Relaxed point defects in K2PdP2 (Cmcm)

Each is one defect in a periodic cell, named by the atoms that it adds and removes. Nearby atoms may have rearranged, and its site needn't be the most stable one. Unless it was free, the lattice is the bulk crystal's, which may come from another functional.

Pd in place of one K atom (K19P20Pd11, charge -3), relaxed in r2SCAN+rVV10:
50
Lattice="3.1414 7.0117 -5.8367 3.1414 -7.0117 -5.8367 -12.5656 0 -5.8367" pbc="T T T"
Pd -6.215 0.025 -14.593
P -5.048 1.554 -13.165
P -7.204 1.66 -13.175
P -1.052 1.55 -13.125
K -6.285 -2.935 -12.973
K -3.112 -1.164 -12.988
Pd -6.237 -0.003 -11.655
Pd 0.072 -0.038 -11.689
P -0.954 -1.657 -10.25
K 0.027 2.929 -10.25
K -6.242 -5.944 -10.178
K -3.161 -4.002 -10.193
K -9.317 -3.849 -10.214
P 1.239 -1.593 -10.246
P 5.211 -1.515 -10.203
P -4.862 -1.386 -10.207
P -7.898 -0.956 -10.219
Pd -10.093 -0.195 -10.222
K 3.232 1.22 -10.229
K -3.165 1.317 -10.232
K -6.738 2.76 -10.176
P -4.294 5.371 -10.186
P -8.331 5.481 -10.241
Pd -6.258 -0.009 -8.759
Pd 0.06 -0.043 -8.799
Pd -3.143 6.964 -8.758
K -6.285 -2.896 -7.515
K -3.13 -1.096 -7.412
P -1.068 1.579 -7.395
P -2.025 -5.451 -7.331
P 2.03 -5.388 -7.284
K 0.024 -2.931 -7.336
K -9.397 -0.984 -7.272
K 3.229 -0.944 -7.334
P 1.094 1.54 -7.321
P -11.51 1.566 -7.326
K -3.127 4.022 -7.299
K 0.005 5.888 -7.33
P -5.116 1.523 -7.187
P -7.27 1.584 -7.208
K 3.175 4.016 -7.226
Pd -0.075 -0.014 -5.872
Pd 3.12 -6.964 -5.838
Pd -6.269 -0.085 -5.81
P 0.832 -1.752 -4.379
P -5.271 -1.707 -4.364
P -1.355 -1.444 -4.412
K -3.156 1.236 -4.41
K 0.359 2.826 -4.385
Pd -0.102 -0.017 -2.923

Pd in place of one P atom (K20P19Pd11, charge +1), relaxed in r2SCAN+rVV10:
50
Lattice="3.1414 7.0117 -5.8367 3.1414 -7.0117 -5.8367 -12.5656 0 -5.8367" pbc="T T T"
Pd -6.131 -0.042 -14.672
Pd -0.299 -0.043 -14.573
K -6.176 -2.936 -13.168
P -7.365 1.367 -13.232
P -5.265 1.66 -13.155
P -1.028 1.671 -13.086
K -3.163 -0.978 -12.965
Pd -6.221 -0.028 -11.705
Pd 0.007 -0.008 -11.66
P -7.36 -1.594 -10.296
K -9.375 1.228 -10.309
P -9.726 5.247 -10.3
Pd -7.324 5.576 -10.259
K -6.353 -5.317 -10.25
K -3.077 -4.101 -10.206
K -9.515 -4.034 -10.22
P -5.2 -1.617 -10.191
P -1.07 -1.564 -10.16
P 1.092 -1.593 -10.208
K 3.197 0.948 -10.234
K -6.073 2.792 -10.165
K -0.094 3.018 -10.219
P -2.889 5.113 -10.158
P -4.961 5.829 -10.203
K -3.074 1.126 -10.133
Pd -6.317 -0.058 -8.754
Pd 0.051 0.02 -8.756
K -9.454 -0.925 -7.492
P -2.03 -5.591 -7.359
K 3.291 4.012 -7.423
K -0.016 -3.006 -7.293
K -6.344 -2.944 -7.346
K -3.095 -1.2 -7.35
K 3.12 -1.224 -7.253
P -7.276 1.636 -7.313
P -1.039 1.638 -7.324
P 1.121 1.598 -7.315
P -11.569 1.76 -7.347
K -0.023 5.739 -7.329
P 2.039 -5.556 -7.232
P -5.146 1.329 -7.207
K -3.293 3.976 -7.153
Pd -12.4 -0.002 -5.863
Pd -0.019 0.051 -5.854
Pd -6.554 -0.072 -5.806
K 0.195 3.076 -4.458
P -1.099 -1.523 -4.385
P 1.065 -1.516 -4.425
K -3.209 1.012 -4.388
Pd -0.008 0.067 -2.946

Pd in place of one P atom (K20P19Pd11, charge -1, atomic moments summing to 1.2 μB), relaxed in r2SCAN+rVV10:
50
Lattice="3.1414 7.0117 -5.8367 3.1414 -7.0117 -5.8367 -12.5656 0 -5.8367" pbc="T T T"
Pd -6.194 -0.049 -14.661
Pd -0.272 -0.049 -14.577
K -6.157 -2.957 -13.197
P -7.406 1.409 -13.167
P -5.252 1.613 -13.136
P -1.019 1.676 -13.102
K -3.186 -0.959 -13.02
Pd -6.253 -0.079 -11.705
Pd -0.01 -0.008 -11.661
K -6.392 -5.337 -10.255
P -7.372 -1.622 -10.257
K -9.371 1.274 -10.299
P -9.68 5.178 -10.319
Pd -7.294 5.593 -10.256
K -9.532 -4.091 -10.203
K -3.084 -4.137 -10.211
P -5.204 -1.659 -10.198
P -1.105 -1.563 -10.171
P 1.062 -1.603 -10.21
K 3.258 0.882 -10.224
K -3.126 1.146 -10.184
K -6.162 2.804 -10.232
K -0.087 3.016 -10.23
P -2.881 5.092 -10.161
P -4.956 5.859 -10.21
Pd 0.02 0.02 -8.758
Pd -6.277 -0.078 -8.749
K -9.471 -0.902 -7.458
P -11.532 1.75 -7.35
K 3.317 4.023 -7.412
P -2.005 -5.573 -7.326
P 2.018 -5.445 -7.305
K -6.387 -2.974 -7.339
K -0.031 -2.989 -7.284
K 3.175 -1.253 -7.255
K -3.124 -1.201 -7.334
P -7.251 1.612 -7.307
P -1.048 1.649 -7.325
P 1.113 1.602 -7.329
K 0.072 5.796 -7.272
P -5.108 1.351 -7.229
K -3.283 4.001 -7.174
Pd -12.456 0.023 -5.878
Pd -0.015 0.064 -5.856
Pd -6.517 -0.083 -5.807
P -1.105 -1.524 -4.397
P 1.067 -1.507 -4.426
K -3.155 1.061 -4.352
K 0.222 3.099 -4.387
Pd -0.012 0.064 -2.944

Pd in place of one P atom (K20P19Pd11, charge -3, atomic moments summing to 1.1 μB), relaxed in r2SCAN+rVV10:
50
Lattice="3.1414 7.0117 -5.8367 3.1414 -7.0117 -5.8367 -12.5656 0 -5.8367" pbc="T T T"
Pd -6.458 0.125 -14.622
K -6.254 -2.944 -13.224
K -3.211 -1.075 -13.223
P -5.243 1.646 -13.118
P -1.099 1.574 -13.144
P -7.442 1.58 -13.013
Pd -6.252 -0.039 -11.691
Pd -0.023 -0.022 -11.68
K -3.138 1.119 -10.265
K -6.398 -5.956 -10.25
K -3.152 -4.106 -10.213
K -9.423 -4.036 -10.206
P -7.334 -1.598 -10.218
P -5.155 -1.611 -10.228
P -1.149 -1.587 -10.229
P 1.049 -1.625 -10.225
P 5.172 -1.497 -10.247
K 3.14 1.124 -10.196
K -9.376 1.202 -10.211
K -6.197 2.886 -10.226
K 0.038 2.942 -10.198
Pd -8.239 5.204 -10.224
P -4.188 5.373 -10.184
Pd -0.019 -0.026 -8.766
Pd -6.236 -0.043 -8.746
Pd -3.132 6.983 -8.743
P 2.022 -5.327 -7.427
K 3.166 -1.172 -7.382
P -2.061 -5.431 -7.282
K -6.302 -2.973 -7.306
K -0.021 -2.948 -7.299
K -3.138 -1.145 -7.282
P -7.347 1.503 -7.272
P -5.178 1.541 -7.256
P -11.485 1.643 -7.331
P -1.089 1.566 -7.305
P 1.085 1.569 -7.322
K -3.154 4.049 -7.304
K -9.475 -1.115 -7.234
K 3.154 4.09 -7.226
K 0.041 5.93 -7.219
Pd 2.992 -6.865 -5.844
Pd -6.261 -0.071 -5.81
Pd 0.016 0.004 -5.841
P -1.049 -1.592 -4.383
P 1.131 -1.547 -4.38
K 0.107 3.024 -4.371
P -5.085 -1.571 -4.336
K -3.079 1.164 -4.346
Pd 0.014 0.005 -2.918

Pd in place of one P atom (K20P19Pd11, charge -2, atomic moments summing to 1.7 μB), relaxed in r2SCAN+rVV10:
50
Lattice="3.1414 7.0117 -5.8367 3.1414 -7.0117 -5.8367 -12.5656 0 -5.8367" pbc="T T T"
Pd -6.476 0.093 -14.615
K -6.255 -2.942 -13.219
K -3.199 -1.089 -13.218
P -5.215 1.607 -13.123
P -1.084 1.579 -13.137
P -7.396 1.614 -13.043
Pd -6.27 -0.03 -11.691
Pd -0.024 -0.01 -11.674
K -6.396 -5.971 -10.252
K -3.147 1.103 -10.259
K -3.16 -4.1 -10.22
K -9.418 -4.05 -10.204
P -7.359 -1.579 -10.218
P -5.192 -1.619 -10.232
P -1.134 -1.583 -10.226
P 1.038 -1.612 -10.225
P 5.197 -1.518 -10.244
K 3.135 1.119 -10.199
K -9.381 1.21 -10.212
K -6.167 2.884 -10.226
K 0.028 2.951 -10.202
Pd -8.205 5.228 -10.224
P -4.179 5.385 -10.186
Pd -0.021 -0.014 -8.764
Pd -6.248 -0.036 -8.749
Pd -3.134 6.997 -8.744
P 2.048 -5.334 -7.393
P -2.057 -5.438 -7.279
K -6.307 -2.968 -7.301
K -0.013 -2.942 -7.292
K 3.168 -1.156 -7.344
K -9.468 -1.125 -7.252
K -3.14 -1.143 -7.273
P -7.339 1.52 -7.277
P -5.175 1.534 -7.262
P -11.479 1.626 -7.326
P -1.079 1.583 -7.304
P 1.088 1.564 -7.321
K -3.164 4.053 -7.312
K 3.154 4.091 -7.238
K 0.034 5.905 -7.24
Pd 2.976 -6.898 -5.843
Pd -6.267 -0.058 -5.816
Pd 0.012 0.011 -5.841
P -1.059 -1.58 -4.383
P 1.111 -1.55 -4.379
K -3.092 1.152 -4.351
K 0.091 3.011 -4.37
P -5.103 -1.564 -4.34
Pd 0.007 0.013 -2.92

Pd in place of one P atom (K20P19Pd11, charge -4, atomic moments summing to 0.6 μB), relaxed in r2SCAN+rVV10:
50
Lattice="3.1414 7.0117 -5.8367 3.1414 -7.0117 -5.8367 -12.5656 0 -5.8367" pbc="T T T"
Pd -6.447 0.123 -14.595
K -6.267 -2.957 -13.194
K -3.204 -1.083 -13.207
P -1.101 1.577 -13.156
P -5.217 1.633 -13.084
P -7.435 1.618 -13.011
Pd -6.269 -0.037 -11.679
Pd -0.021 -0.011 -11.682
K -6.388 -5.944 -10.255
K -3.145 1.127 -10.254
K -9.446 -4.052 -10.215
K -3.153 -4.103 -10.217
P -7.356 -1.606 -10.221
P -5.164 -1.619 -10.218
P -1.149 -1.594 -10.243
P 1.058 -1.631 -10.236
P 5.233 -1.514 -10.234
K 3.152 1.101 -10.199
K -9.391 1.206 -10.197
K -6.223 2.889 -10.211
K 0.036 2.945 -10.201
Pd -8.187 5.225 -10.208
P -4.218 5.369 -10.184
Pd -0.011 -0.019 -8.777
Pd -6.257 -0.047 -8.739
Pd -3.133 6.971 -8.748
P 2.021 -5.286 -7.427
K 3.164 -1.169 -7.375
P -11.458 1.605 -7.364
P -2.055 -5.432 -7.294
K -6.301 -2.977 -7.294
K -0.035 -2.948 -7.306
K -3.139 -1.136 -7.286
P -7.361 1.503 -7.258
P -5.179 1.543 -7.252
P -1.095 1.575 -7.32
P 1.094 1.581 -7.319
K -3.149 4.044 -7.309
K -9.462 -1.134 -7.247
K 3.143 4.099 -7.234
K 0.053 5.938 -7.227
Pd 3.012 -6.866 -5.864
Pd -6.26 -0.082 -5.805
Pd 0.004 0.012 -5.849
P -1.07 -1.602 -4.409
P 1.122 -1.54 -4.388
K 0.113 3.033 -4.362
P -5.071 -1.573 -4.335
K -3.072 1.171 -4.343
Pd -0.03 0.002 -2.931

Pd in place of one P atom (K20P19Pd11, charge +2, atomic moments summing to 0.9 μB), relaxed in r2SCAN+rVV10:
50
Lattice="3.1414 7.0117 -5.8367 3.1414 -7.0117 -5.8367 -12.5656 0 -5.8367" pbc="T T T"
Pd -6.13 -0.078 -14.718
Pd -0.239 -0.022 -14.569
P -7.359 1.356 -13.289
P -5.262 1.596 -13.177
K -6.197 -2.97 -13.142
P -1.042 1.668 -13.084
K -3.144 -1.011 -12.966
Pd -6.269 -0.062 -11.741
Pd -0.01 0.003 -11.646
P -7.385 -1.601 -10.289
K -9.385 1.233 -10.305
P -9.553 5.133 -10.312
Pd -7.226 5.617 -10.267
K -6.314 -5.308 -10.236
K -3.072 -4.087 -10.205
K -9.521 -4.031 -10.218
P -5.224 -1.628 -10.211
P -1.077 -1.558 -10.153
P 1.085 -1.579 -10.191
K 3.137 1.004 -10.237
K -6.118 2.794 -10.196
K -0.122 3.033 -10.209
P -2.797 5.156 -10.163
P -4.879 5.832 -10.206
K -3.093 1.114 -10.129
Pd -6.318 -0.055 -8.775
Pd 0.02 0.028 -8.737
K -9.44 -0.925 -7.5
K 3.277 3.988 -7.468
K -0.078 5.745 -7.364
P -2.039 -5.556 -7.326
K -0.028 -2.997 -7.287
K -6.368 -2.949 -7.328
K -3.125 -1.213 -7.326
P -5.137 1.353 -7.252
P -7.269 1.636 -7.321
P -1.059 1.644 -7.301
P 1.101 1.611 -7.303
P -11.579 1.717 -7.325
P 2.032 -5.559 -7.19
K 3.081 -1.199 -7.23
K -3.294 3.995 -7.168
Pd -6.49 -0.051 -5.815
Pd -12.411 -0.036 -5.837
Pd -0.019 0.068 -5.832
P -1.116 -1.519 -4.386
P 1.048 -1.509 -4.407
K -3.212 1.043 -4.4
K 0.204 3.102 -4.444
Pd -0.039 0.054 -2.92

P in place of one K atom (K19P21Pd10, charge +2), loosely relaxed in r2SCAN+rVV10:
50
Lattice="3.1414 7.0117 -5.8367 3.1414 -7.0117 -5.8367 -12.5656 0 -5.8367" pbc="T T T"
P -6.322 1.955 -15.371
Pd -6.242 -0.287 -14.559
P -7.357 1.603 -13.358
P -5.151 1.643 -13.428
K -6.241 -3.06 -13.077
K -3.015 -1.237 -13.148
P -1.15 1.556 -13.14
Pd -6.243 0.007 -11.857
Pd -0.052 0.013 -11.646
Pd -9.459 -6.681 -11.509
P 5.205 -1.571 -10.352
P -8.362 5.411 -10.414
K -6.231 -5.839 -10.325
P -7.303 -1.487 -10.33
P -5.184 -1.507 -10.306
P -4.238 5.47 -10.283
K -3.128 -4.06 -10.205
P -1.097 -1.567 -10.17
P 1.061 -1.56 -10.201
K -9.486 1.115 -10.214
K -3.049 1.163 -10.163
K 3.047 1.202 -10.23
K -6.245 2.969 -10.24
K -0.011 2.975 -10.189
Pd -3.177 -7.008 -8.771
Pd -6.266 0.031 -8.846
Pd 0.03 -0.019 -8.698
K -9.41 -1.168 -7.421
P -7.344 1.572 -7.368
K 3.087 4.054 -7.397
P -2.131 -5.442 -7.286
P 2.065 -5.259 -7.291
K -6.235 -2.885 -7.318
P -5.185 1.6 -7.345
P -0.988 1.615 -7.261
P -11.499 1.655 -7.326
K -3.086 4.075 -7.3
K -0.059 5.986 -7.306
K -0.137 -2.933 -7.214
K -3.114 -1.049 -7.24
P 1.179 1.493 -7.244
K 3.004 -1.517 -7.132
Pd -6.271 0.024 -5.89
Pd 0.006 0.02 -5.759
P -5.22 -1.542 -4.402
K -3.165 1.21 -4.358
K -0.033 2.984 -4.404
P 1.025 -1.568 -4.274
P -1.137 -1.507 -4.304
Pd -0.058 0.049 -2.823

P in place of one K atom (K19P21Pd10, charge -2), loosely relaxed in r2SCAN+rVV10:
50
Lattice="3.1414 7.0117 -5.8367 3.1414 -7.0117 -5.8367 -12.5656 0 -5.8367" pbc="T T T"
Pd -6.157 0.123 -14.584
K -6.25 -2.901 -13.195
K -3.059 -1.09 -13.158
P -0.999 1.658 -13.164
P -5 1.65 -13.146
P -7.15 1.681 -13.09
Pd -9.385 -6.925 -11.664
Pd 0.048 0.048 -11.707
Pd -6.037 0.062 -11.677
K -6.257 -5.788 -10.279
P 1.102 -1.571 -10.253
P -1.061 -1.524 -10.264
P -4.276 5.498 -10.274
K -3.072 -4.021 -10.199
K -9.519 -3.883 -10.215
P -7.185 -1.474 -10.221
P -5.021 -1.513 -10.185
P 5.293 -1.465 -10.161
K 3.172 0.929 -10.194
K -3.043 1.286 -10.232
K -6.409 2.962 -10.218
K 0.147 3.04 -10.245
P -8.249 5.56 -10.204
Pd 0.017 0.041 -8.792
Pd -6.099 0.1 -8.749
K -9.354 -0.715 -7.634
P -1.979 -5.438 -7.351
K 0.098 -2.857 -7.372
P -1.094 1.674 -7.396
K -6.243 -2.854 -7.328
K -3.081 -1.078 -7.28
P -7.209 1.699 -7.283
P 1.056 1.663 -7.345
K -3.094 4.14 -7.336
K 0.062 5.891 -7.343
P 2.038 -5.368 -7.25
P -5.054 1.637 -7.236
P -11.518 1.724 -7.244
K 3.243 4.037 -7.043
K 3.261 -0.688 -6.949
Pd -6.222 0.045 -5.847
Pd -0.081 0.091 -5.847
P -5.246 -1.602 -4.4
P -1.381 -1.23 -4.368
P 1.332 -1.183 -4.417
K -3.131 1.32 -4.378
K 0.262 2.963 -4.364
P -0.024 -2.991 -4.291
Pd -6.276 0.026 -2.954
Pd -0.025 0.108 -2.935

P in place of one K atom (K19P21Pd10, charge -4), relaxed in r2SCAN+rVV10:
50
Lattice="3.1414 7.0117 -5.8367 3.1414 -7.0117 -5.8367 -12.5656 0 -5.8367" pbc="T T T"
Pd -6.153 0.102 -14.617
K -6.341 -3.134 -13.416
K -3.136 -1.216 -13.204
P -4.916 1.562 -13.17
P -1.089 1.597 -13.183
P -7.072 1.676 -13.11
Pd -5.986 -0.024 -11.715
Pd -0.039 -0.011 -11.707
Pd 6.118 0.072 -11.661
K -6.275 -5.96 -10.376
P -1.126 -1.681 -10.333
P -7.129 -1.581 -10.262
P 1.054 -1.598 -10.26
P -8.347 5.559 -10.284
K -3.107 -4.16 -10.238
K -9.412 -3.965 -10.244
P -4.959 -1.637 -10.247
K -3.132 1.208 -10.239
K -6.507 2.882 -10.238
K -0.018 2.86 -10.206
P -4.253 5.392 -10.191
P 5.201 -1.486 -10.127
K 3.137 1.035 -10.071
P -9.464 1.852 -10.127
Pd -0.183 -0.081 -8.807
Pd -6.026 -0.036 -8.758
Pd -3.129 6.982 -8.752
K -9.476 -0.506 -8.065
P -1.209 1.569 -7.36
P 1.801 -5.455 -7.288
P -2.051 -5.429 -7.285
K -6.33 -2.899 -7.339
K 0.06 -2.896 -7.313
K -3.133 -1.29 -7.312
P -7.165 1.528 -7.283
P 0.938 1.471 -7.348
P -11.741 1.612 -7.341
K -3.183 4.044 -7.309
P -5.012 1.479 -7.199
K -0.031 5.786 -7.239
K 3.182 3.858 -6.956
K 3.223 -0.408 -6.452
Pd -0.235 -0.041 -5.852
Pd -6.173 -0.116 -5.815
P -1.334 -1.633 -4.398
P 0.836 -1.619 -4.356
K -3.16 1.147 -4.35
K 0.151 2.892 -4.353
P -5.217 -1.719 -4.298
Pd -0.282 -0.066 -2.885

P in place of one K atom (K19P21Pd10, charge -1, atomic moments summing to 0.6 μB), loosely relaxed in r2SCAN+rVV10:
50
Lattice="3.1414 7.0117 -5.8367 3.1414 -7.0117 -5.8367 -12.5656 0 -5.8367" pbc="T T T"
Pd -6.152 0.119 -14.598
K -6.245 -2.915 -13.205
K -3.062 -1.102 -13.154
P -4.993 1.641 -13.161
P -1.009 1.648 -13.141
P -7.143 1.694 -13.121
Pd -9.387 -6.947 -11.696
Pd 0.054 0.045 -11.686
Pd -6.053 0.072 -11.691
K -6.235 -5.806 -10.261
P -1.043 -1.543 -10.251
K -3.102 -4.02 -10.198
K -9.447 -3.906 -10.209
P 1.121 -1.563 -10.237
P -7.184 -1.479 -10.237
P -5.025 -1.501 -10.207
P 5.284 -1.458 -10.169
K 3.186 0.982 -10.193
K -3.053 1.27 -10.239
K -6.406 2.954 -10.214
K 0.112 3.023 -10.248
P -4.276 5.515 -10.245
P -8.257 5.556 -10.216
Pd -3.118 -6.972 -8.772
Pd 0.02 0.02 -8.763
Pd -6.111 0.091 -8.753
K -9.311 -0.759 -7.567
K 0.094 -2.875 -7.396
P -1.088 1.644 -7.369
P -1.989 -5.413 -7.315
P 2.039 -5.4 -7.28
K -6.246 -2.856 -7.32
K -3.125 -1.085 -7.325
P 1.056 1.635 -7.334
P -11.525 1.666 -7.301
P -7.215 1.683 -7.279
K -3.102 4.133 -7.333
K 0.022 5.911 -7.326
P -5.062 1.626 -7.241
K 3.315 -0.708 -7.027
K 3.242 3.971 -6.961
Pd -6.219 0.042 -5.837
Pd -0.054 0.112 -5.797
P -5.255 -1.606 -4.381
P -1.493 -1.21 -4.411
P 1.457 -1.142 -4.422
K -3.193 1.377 -4.386
K 0.243 2.998 -4.365
P 0.009 -2.783 -4.255
Pd -0.043 0.106 -3.009

P in place of one K atom (K19P21Pd10, charge -3, atomic moments summing to 0.5 μB), relaxed in r2SCAN+rVV10:
50
Lattice="3.1414 7.0117 -5.8367 3.1414 -7.0117 -5.8367 -12.5656 0 -5.8367" pbc="T T T"
Pd -6.17 0.059 -14.627
K -6.297 -3.18 -13.497
P -4.948 1.551 -13.214
K -3.143 -1.212 -13.147
P -7.104 1.644 -13.139
P -1.087 1.582 -13.14
Pd -6.036 -0.015 -11.725
Pd -0.006 -0.016 -11.68
K -6.273 -5.919 -10.319
P -1.079 -1.663 -10.277
P -9.48 1.409 -10.275
P -8.33 5.539 -10.3
K -3.104 -4.121 -10.196
K -9.421 -3.909 -10.208
P -5.059 -1.647 -10.225
P 1.09 -1.613 -10.236
P 5.21 -1.487 -10.187
P -7.231 -1.441 -10.24
K -3.154 1.174 -10.233
K -6.638 2.833 -10.23
K -0.008 2.911 -10.21
P -4.276 5.381 -10.183
K 3.129 1.075 -10.12
Pd -0.089 -0.066 -8.79
Pd -6.056 0.01 -8.736
Pd -3.164 6.978 -8.74
K -9.483 -0.603 -7.832
P -1.226 1.56 -7.413
P -2.06 -5.444 -7.289
K -6.335 -2.893 -7.347
K 0.03 -2.882 -7.255
K -3.13 -1.228 -7.296
P 0.929 1.557 -7.348
P -11.751 1.68 -7.31
K -3.173 4.045 -7.292
K -0.018 5.79 -7.279
P 1.802 -5.438 -7.23
P -7.168 1.569 -7.244
P -5.018 1.492 -7.143
K 3.179 3.866 -7.023
K 3.206 -0.671 -6.798
Pd -0.201 0.02 -5.859
Pd 3.033 -6.926 -5.828
Pd -6.232 -0.094 -5.794
P -1.222 -1.632 -4.375
P 0.964 -1.43 -4.359
K 0.262 2.875 -4.379
P -5.25 -1.693 -4.311
K -3.135 1.129 -4.34
Pd -0.246 0.003 -2.881

P in place of one Pd atom (K20P21Pd9, charge +1), relaxed in r2SCAN+rVV10:
50
Lattice="3.1414 7.0117 -5.8367 3.1414 -7.0117 -5.8367 -12.5656 0 -5.8367" pbc="T T T"
Pd -6.282 -0.049 -14.835
Pd -0.013 0.002 -14.581
P -7.329 1.521 -13.346
P -5.168 1.474 -13.345
K -3.098 -1.188 -13.18
K -6.161 -2.94 -13.122
P -1.091 1.574 -13.112
Pd -6.285 -0.014 -11.837
Pd -0.027 -0.004 -11.631
K -6.327 -5.951 -10.328
P -7.383 -1.48 -10.296
P -5.222 -1.545 -10.3
K -6.143 2.859 -10.313
K -3.186 -4.075 -10.207
K -9.387 -3.932 -10.216
P -1.104 -1.588 -10.17
P 1.054 -1.562 -10.158
K -3.108 1.084 -10.235
K 3.101 1.082 -10.185
K -9.414 1.284 -10.204
K -0.021 2.926 -10.152
P -4.226 5.45 -10.228
P -8.268 5.121 -10.134
Pd -6.264 0.027 -8.823
Pd -0.029 -0.032 -8.668
P -11.498 1.952 -7.485
K -6.333 -2.937 -7.357
P -2.069 -5.458 -7.252
K 3.148 -1.236 -7.301
K -3.204 -1.134 -7.267
P -7.343 1.544 -7.315
P -5.187 1.562 -7.307
K 3.177 3.947 -7.316
K -3.159 4.061 -7.292
K -0.068 5.878 -7.278
K -0.103 -2.904 -7.184
K -9.507 -0.979 -7.244
P -1.107 1.547 -7.226
P 1.056 1.507 -7.194
P 2.089 -5.262 -7.107
P 3.067 -6.983 -5.863
Pd -6.269 -0.023 -5.859
Pd -0.075 0.02 -5.679
P 2.163 5.304 -4.606
P -5.205 -1.585 -4.361
K -0.091 3.001 -4.433
K -3.208 1.162 -4.339
P -1.115 -1.54 -4.173
P 1.049 -1.463 -4.188
Pd -0.076 0.073 -2.716

P in place of one Pd atom (K20P21Pd9, charge -1), relaxed in r2SCAN+rVV10:
50
Lattice="3.1414 7.0117 -5.8367 3.1414 -7.0117 -5.8367 -12.5656 0 -5.8367" pbc="T T T"
Pd -6.231 -0.169 -14.637
Pd -0.006 0.001 -14.57
P -7.325 1.475 -13.243
P -5.16 1.455 -13.214
K -3.165 -1.26 -13.149
P -1.122 1.564 -13.112
K -6.23 -2.994 -12.945
Pd -6.285 -0.024 -11.686
Pd -0.033 -0.017 -11.665
P 5.239 -1.516 -10.392
K -6.461 -6.111 -10.26
K -6.151 2.873 -10.287
K -3.214 -4.085 -10.159
K -9.413 -4.05 -10.241
P -5.225 -1.563 -10.159
P -1.127 -1.614 -10.223
P 1.032 -1.619 -10.226
P -7.391 -1.497 -10.156
K 3.159 1.033 -10.179
K -3.12 1.079 -10.236
K -9.407 1.348 -10.215
K 0.053 2.964 -10.203
P -4.202 5.432 -10.206
P -8.432 4.86 -10.01
Pd -0.02 -0.043 -8.767
Pd -6.268 0.042 -8.717
P 3.947 -4.737 -7.589
P 1.102 1.532 -7.352
P -1.069 1.584 -7.353
P -2.097 -5.422 -7.259
K -6.379 -2.953 -7.311
K 3.217 -1.266 -7.295
K -9.62 -0.842 -7.297
K -3.138 4.062 -7.313
K 3.231 4.064 -7.302
K 0.015 5.899 -7.349
P 1.975 -5.499 -7.164
K 0.037 -2.942 -7.24
K -3.151 -1.123 -7.245
P -7.335 1.568 -7.222
P -5.177 1.604 -7.241
P 3.088 -6.986 -5.885
Pd -6.232 -0.012 -5.805
Pd -0.011 0.038 -5.836
K 0.007 3.068 -4.644
K -3.132 1.217 -4.351
P -5.175 -1.589 -4.336
P -1.067 -1.5 -4.313
P 1.098 -1.439 -4.316
Pd -0.028 0.182 -2.907

One P vacancy (K40P39Pd20, charge +1), relaxed in r2SCAN+rVV10:
99
Lattice="3.1414 7.0117 -11.6735 3.1414 -7.0117 -11.6735 -12.5656 0 -11.6735" pbc="T T T"
Pd -6.304 -0.051 -32.164
P -7.327 1.475 -30.682
P -5.202 1.592 -30.697
Pd -6.221 -0.004 -29.205
P -7.338 -1.551 -27.732
P -5.178 -1.553 -27.694
K -3.112 1.16 -27.671
K -6.261 2.953 -27.71
Pd -6.288 0.034 -26.267
Pd 0.016 0 -26.254
K -6.274 -2.92 -24.796
K -3.134 -1.119 -24.784
P -7.363 1.613 -24.801
P -5.201 1.601 -24.797
P -1.058 1.578 -24.792
P 1.104 1.568 -24.797
P -8.334 -5.422 -24.748
Pd -6.287 0.036 -23.343
Pd 0.015 -0.003 -23.336
Pd -9.431 6.951 -23.278
K -6.286 -5.84 -21.886
K -9.424 -4.036 -21.886
K -3.142 -4.049 -21.889
P -7.367 -1.552 -21.892
P -1.072 -1.568 -21.875
P 1.09 -1.582 -21.879
P -5.206 -1.549 -21.893
K -9.473 1.091 -21.875
K 3.126 1.075 -21.879
K -3.157 1.16 -21.882
K -6.451 3.033 -21.883
K -0.019 2.959 -21.874
Pd -6.287 0.031 -20.438
Pd 0.022 -0.004 -20.416
P -4.235 -5.417 -18.955
P -2.076 -5.447 -18.98
K -0.026 -2.958 -18.956
K -6.277 -2.922 -18.975
K 3.105 -1.192 -18.955
K -9.404 -1.097 -18.967
K -3.14 -1.11 -18.971
P -7.366 1.612 -18.984
P -5.204 1.603 -18.984
P -1.06 1.564 -18.955
K -3.132 4.06 -18.966
P 1.102 1.564 -18.948
K -9.457 4.054 -18.932
K -6.233 5.901 -18.873
Pd -3.146 -7 -17.502
Pd -6.288 0.03 -17.522
Pd 0.01 -0.013 -17.493
K 3.158 -4.06 -16.056
P -7.367 -1.564 -16.075
P -5.207 -1.546 -16.066
K -9.402 1.145 -16.075
K -0.001 2.95 -16.05
P -2.062 5.44 -16.054
K -0.016 -5.883 -16.05
K -3.144 -4.048 -16.043
P -1.085 -1.58 -16.037
P 1.077 -1.594 -16.024
K -3.136 1.134 -16.05
K 3.117 1.111 -16.045
K -6.275 2.957 -16.04
P -4.223 5.447 -16.038
Pd -6.3 0.008 -14.6
Pd -0.011 -0.009 -14.575
K -9.369 -1.115 -13.223
K 3.101 4.04 -13.16
P 2.107 -5.548 -13.083
K 0.02 -2.966 -13.113
K -6.269 -2.945 -13.128
K -3.143 -1.121 -13.124
K 3.15 -1.086 -13.131
P -7.382 1.594 -13.14
P -5.222 1.56 -13.125
P -1.086 1.575 -13.12
P 1.073 1.566 -13.125
K -3.162 4.052 -13.122
K -0.035 5.814 -13.126
Pd -6.333 0.002 -11.674
Pd -0.014 0.001 -11.657
P -5.292 -1.588 -10.213
P -1.109 -1.562 -10.198
P 1.053 -1.585 -10.197
P -7.46 -1.55 -10.211
K -3.151 1.142 -10.208
K 0.052 2.98 -10.204
P 2.292 5.367 -10.211
Pd -6.332 0.004 -8.754
Pd -0.017 -0.001 -8.735
K 0.016 -2.965 -7.295
K -3.155 -1.12 -7.298
P -1.085 1.576 -7.272
P 1.076 1.564 -7.274
Pd -0.009 -0.002 -5.811
P 1.1 -1.591 -4.386
P -1.062 -1.569 -4.338
Pd 0.068 -0.015 -2.885
